Relaxed surfaces of NiZnAl4 (P4/nbm)

Miller indices refer to the conventional cell with roughly a = 6.0 Å, c = 4.9 Å. A slab's termination, or an adsorbate's site, needn't be the most stable one. Unless it was free, the lattice is the bulk crystal's, which may come from another functional.

A (110) slab (24 Al, 6 Ni and 6 Zn atoms), relaxed in r2SCAN with the first 12 atoms held:
36
Lattice="4.7817 0 0 0 8.5608 0 0 0 25.4682" pbc="T T F"
Al 1.094 2.14 11.27
Al 3.687 6.421 11.27
Ni 0 0 12.058
Zn 2.391 0 12.058
Ni 0 4.28 12.058
Zn 2.391 4.28 12.058
Al 3.687 2.14 12.845
Al 1.094 6.421 12.845
Al 1.094 0.787 14.198
Al 1.094 3.493 14.198
Al 3.687 5.068 14.198
Al 3.687 7.774 14.198
Al 3.751 2.14 7.33
Al 1.031 6.421 7.33
Zn 2.391 0 7.505
Zn 2.391 4.28 7.505
Ni 0 0 7.915
Ni 0 4.28 7.915
Al 1.224 2.14 8.57
Al 3.557 6.421 8.57
Al 3.64 0.74 9.905
Al 3.64 3.54 9.905
Al 1.142 5.021 9.905
Al 1.142 7.821 9.905
Al 3.765 2.14 15.612
Al 1.016 6.421 15.612
Zn 2.391 0 16.251
Zn 2.391 4.28 16.251
Ni 0 0 16.368
Ni 0 4.28 16.368
Al 1.105 2.14 17.322
Al 3.677 6.421 17.322
Al 3.557 0.771 18.456
Al 3.557 3.509 18.456
Al 1.225 5.051 18.456
Al 1.225 7.79 18.456

A (001) slab (24 Al, 6 Ni and 6 Zn atoms), relaxed in r2SCAN:
36
Lattice="6.0534 0 0 0 6.0534 0 0 0 28.325" pbc="T T F"
Zn 3.027 3.027 7.069
Al 4.01 0.91 8.345
Al 0.91 2.044 8.345
Al 5.143 4.01 8.345
Al 2.044 5.143 8.345
Ni 0 0 9.342
Ni 3.027 3.027 9.452
Al 2.083 0.956 10.477
Al 5.097 2.083 10.477
Al 0.956 3.971 10.477
Al 3.971 5.097 10.477
Zn 0 0 11.753
Zn 3.027 3.027 11.817
Al 3.984 0.95 13.076
Al 0.95 2.069 13.076
Al 5.104 3.984 13.076
Al 2.069 5.104 13.076
Ni 0 0 14.143
Ni 3.027 3.027 14.182
Al 2.077 0.957 15.249
Al 5.096 2.077 15.249
Al 0.957 3.976 15.249
Al 3.976 5.096 15.249
Zn 0 0 16.508
Zn 3.027 3.027 16.572
Al 3.983 0.944 17.848
Al 0.944 2.07 17.848
Al 5.11 3.983 17.848
Al 2.07 5.11 17.848
Ni 0 0 18.873
Ni 3.027 3.027 18.983
Al 2.117 0.983 19.98
Al 5.07 2.117 19.98
Al 0.983 3.937 19.98
Al 3.937 5.07 19.98
Zn 0 0 21.256

A (210) slab (32 Al, 8 Ni and 8 Zn atoms), relaxed in r2SCAN:
48
Lattice="4.7817 0 0 0 13.5359 0 0 0 24.3109" pbc="T T F"
Zn 2.227 6.622 7.177
Al 3.819 4.504 7.489
Ni 4.611 6.735 7.59
Al 3.554 8.862 7.637
Al 3.504 12.781 7.631
Al 3.662 1.841 7.784
Al 1.229 2.922 8.428
Zn 2.2 10.777 8.499
Al 1.055 8.503 8.733
Ni 4.598 10.876 8.781
Al 1.036 13.012 8.931
Al 1.047 5.447 9.259
Al 3.531 6.801 9.727
Zn 2.396 1.305 10.093
Ni 4.763 1.363 10.103
Al 3.62 3.666 10.089
Al 3.556 12.494 10.387
Al 3.625 9.434 10.499
Al 1.073 10.858 10.964
Al 1.053 7.695 11.334
Al 1.062 3.169 11.43
Ni 4.739 5.426 11.542
Zn 2.354 5.426 11.554
Al 1.091 13.456 11.909
Al 3.69 1.433 12.402
Ni 0.043 9.463 12.768
Zn 2.427 9.464 12.757
Al 3.719 11.72 12.88
Al 3.729 7.194 12.977
Al 3.708 4.031 13.347
Al 1.157 5.456 13.812
Al 1.226 2.395 13.924
Zn 2.385 0.049 14.218
Al 1.162 11.223 14.221
Ni 0.019 13.526 14.208
Al 1.25 8.088 14.584
Al 3.735 9.443 15.051
Al 3.745 1.877 15.379
Ni 0.183 4.014 15.53
Al 3.727 6.387 15.578
Zn 2.581 4.113 15.812
Al 3.552 11.967 15.883
Al 1.12 13.049 16.527
Al 1.278 2.108 16.68
Al 1.227 6.027 16.674
Ni 0.171 8.154 16.721
Al 0.963 10.385 16.822
Zn 2.555 8.268 17.134

A (101) slab (24 Al, 6 Ni and 6 Zn atoms), relaxed in r2SCAN:
36
Lattice="6.0534 0 0 0 7.7142 0 0 0 24.2094" pbc="T T F"
Al 4.485 7.062 7.055
Al 1.376 3.547 7.226
Zn 0.032 1.335 7.263
Ni 3.069 5.183 7.565
Al 1.147 6.647 7.667
Al 3.989 2.931 7.923
Al 5.203 5.149 8.796
Al 2.039 1.43 9.006
Ni 0.023 2.912 9.284
Zn 3.128 6.777 9.327
Al 5.141 0.657 9.67
Al 2.085 4.37 9.664
Al 4.017 2.841 10.772
Al 0.993 6.858 10.89
Ni 3.047 0.571 11.169
Zn 6.018 4.465 11.152
Al 1.008 2.034 11.415
Al 3.954 5.983 11.661
Al 5.126 0.534 12.548
Al 2.019 4.483 12.795
Ni 6.034 5.946 13.041
Zn 3.062 2.052 13.058
Al 2.034 7.373 13.32
Al 5.063 3.675 13.438
Al 0.942 2.146 14.546
Al 3.939 5.86 14.539
Ni 3.003 3.605 14.925
Zn 5.952 7.454 14.883
Al 0.987 5.087 15.203
Al 3.877 1.368 15.414
Al 5.092 3.586 16.286
Al 1.879 7.584 16.542
Ni 6.011 1.334 16.645
Zn 2.995 5.181 16.947
Al 1.651 2.97 16.984
Al 4.595 7.169 17.155

A (110) slab (48 Al, 12 Ni and 12 Zn atoms), relaxed in r2SCAN:
72
Lattice="8.5608 0 0 0 9.5633 0 0 0 26.8213" pbc="T T F"
Al 5.094 6.095 7.217
Al 7.747 6.095 7.217
Al 0.813 8.25 7.217
Al 3.467 8.25 7.217
Al 2.14 0.981 8.446
Al 6.421 3.8 8.446
Al 2.14 5.934 8.411
Al 6.421 8.411 8.411
Zn 0 2.391 8.814
Zn 4.28 2.391 8.814
Ni 0.003 4.789 9.151
Ni 4.278 4.789 9.151
Ni 4.283 9.556 9.151
Ni 8.558 9.556 9.151
Zn 0 7.173 9.421
Zn 4.28 7.173 9.421
Al 6.421 1.121 9.772
Al 2.14 3.66 9.772
Al 6.421 5.894 9.983
Al 2.14 8.451 9.983
Al 0.774 1.149 11.209
Al 3.506 1.149 11.209
Al 5.054 3.632 11.209
Al 7.787 3.632 11.209
Al 0.797 5.815 11.345
Al 3.483 5.815 11.345
Al 5.077 8.53 11.345
Al 7.764 8.53 11.345
Al 6.421 1.092 12.574
Al 2.14 3.689 12.574
Al 6.421 5.873 12.636
Al 2.14 8.472 12.636
Ni 0.022 0 13.411
Ni 4.259 0 13.411
Zn 0 2.391 13.365
Zn 4.28 2.391 13.365
Ni 4.302 4.782 13.411
Ni 8.539 4.782 13.411
Zn 0 7.173 13.456
Zn 4.28 7.173 13.456
Al 2.14 1.092 14.185
Al 6.421 3.69 14.185
Al 2.14 5.874 14.247
Al 6.421 8.471 14.247
Al 5.077 1.033 15.476
Al 7.764 1.033 15.476
Al 0.797 3.748 15.476
Al 3.483 3.748 15.476
Al 5.054 5.931 15.612
Al 7.787 5.931 15.612
Al 0.774 8.414 15.612
Al 3.506 8.414 15.612
Al 2.14 1.113 16.838
Al 6.421 3.669 16.838
Al 2.14 5.903 17.049
Al 6.421 8.442 17.049
Zn 0 2.391 17.4
Zn 4.28 2.391 17.4
Ni 4.283 0.007 17.67
Ni 8.558 0.007 17.67
Ni 0.003 4.774 17.67
Ni 4.278 4.774 17.67
Zn 0 7.173 18.007
Zn 4.28 7.173 18.007
Al 6.421 1.152 18.41
Al 2.14 3.63 18.41
Al 6.421 5.763 18.376
Al 2.14 8.582 18.376
Al 0.813 1.314 19.604
Al 3.467 1.314 19.604
Al 5.094 3.468 19.604
Al 7.747 3.468 19.604
